Relaxed structures from a DFT study of Pt on Ti's site in TiSi2 (Fddd)

They can include metastable forms and reference structures, such as a clean host or a free molecule. Learned potentials proposed many of the starting structures, and made any amorphous part.

A periodic cell (PtSi64Ti31), relaxed in PBEsol:
96
Lattice="0 8.1787 -8.4994 0 -8.1787 -8.4994 -9.5211 8.1787 0" pbc="T T T"
Si -1.191 -0.685 -14.876
Ti -1.191 2.047 -14.876
Si -3.579 3.389 -14.875
Si -5.945 4.815 -14.875
Ti -8.338 6.145 -14.88
Si -8.325 8.883 -14.875
Si -2.392 1.342 -12.759
Si -4.76 2.756 -12.753
Ti -7.159 4.076 -12.76
Si -4.769 5.426 -12.754
Si -7.134 6.845 -12.754
Si -7.144 9.516 -12.753
Si -9.512 10.93 -12.758
Si -2.382 -1.325 -12.741
Ti -2.386 4.091 -12.749
Si -9.517 5.411 -12.743
Ti -9.518 8.18 -12.749
Si -1.202 -4.806 -10.621
Ti -1.193 -2.043 -10.626
Si -3.57 -0.702 -10.628
Si -5.952 0.698 -10.626
Si -1.202 0.721 -10.631
Ti -8.34 2.045 -10.628
Ti -3.563 2.045 -10.623
Si -5.952 3.377 -10.626
Si -1.181 3.372 -10.63
Si -8.327 4.802 -10.624
Si -3.576 4.802 -10.628
Ti -5.952 6.136 -10.626
Ti -1.189 6.135 -10.626
Si -8.327 7.469 -10.628
Si -3.577 7.469 -10.624
Si -5.952 8.894 -10.626
Ti -8.34 10.226 -10.623
Si -8.334 12.973 -10.628
Si -2.392 -5.427 -8.493
Si -2.382 -2.76 -8.511
Si -4.758 -1.341 -8.506
Ti -7.14 -0.001 -8.502
Ti -2.371 -0.013 -8.5
Si -9.512 1.342 -8.494
Si -4.768 1.353 -8.516
Si -7.144 2.755 -8.499
Si -2.408 2.821 -8.497
Ti -9.518 4.091 -8.503
Ti -4.744 4.075 -8.492
Ti -0.011 4.106 -8.5
Si -7.134 5.426 -8.497
Si -2.387 5.41 -8.509
Si -4.769 6.845 -8.497
Si -9.517 6.861 -8.509
Si -0.001 6.853 -8.511
Ti -7.159 8.196 -8.493
Ti -2.386 8.18 -8.504
Si -9.496 9.449 -8.497
Si -4.76 9.516 -8.499
Si -7.136 10.918 -8.515
Si -7.146 13.612 -8.506
Si -1.191 -3.401 -6.376
Ti -3.566 -2.053 -6.381
Si -1.191 -0.839 -6.376
Si -5.958 -0.722 -6.375
Si -3.653 0.642 -6.409
Ti -5.939 2.046 -6.376
Pt -1.19 2.05 -6.375
Si -8.325 3.389 -6.376
Si -5.958 4.815 -6.377
Si -1.191 4.932 -6.376
Ti -8.338 6.126 -6.371
Ti -3.565 6.145 -6.372
Si -5.945 7.456 -6.377
Si -3.578 8.882 -6.377
Ti -5.964 10.225 -6.376
Si -8.249 11.629 -6.409
Si -3.654 3.451 -6.343
Si -8.25 8.821 -6.344
Ti -4.744 0.017 -4.26
Ti -0.011 -0.013 -4.253
Si -2.409 1.27 -4.256
Ti -7.139 4.094 -4.25
Ti -2.371 4.106 -4.253
Ti -4.764 8.178 -4.25
Si -9.494 11.001 -4.255
Si -0.001 -2.76 -4.241
Si -2.387 -1.318 -4.243
Si -4.768 2.74 -4.237
Si -4.758 5.434 -4.246
Si -7.146 6.839 -4.246
Si -7.136 9.532 -4.238
Si -1.18 0.72 -2.123
Ti -3.563 2.048 -2.129
Si -5.952 3.395 -2.126
Si -3.57 4.795 -2.124
Ti -5.952 6.136 -2.126
Si -8.334 7.477 -2.125
Ti -4.764 4.094 -0.003
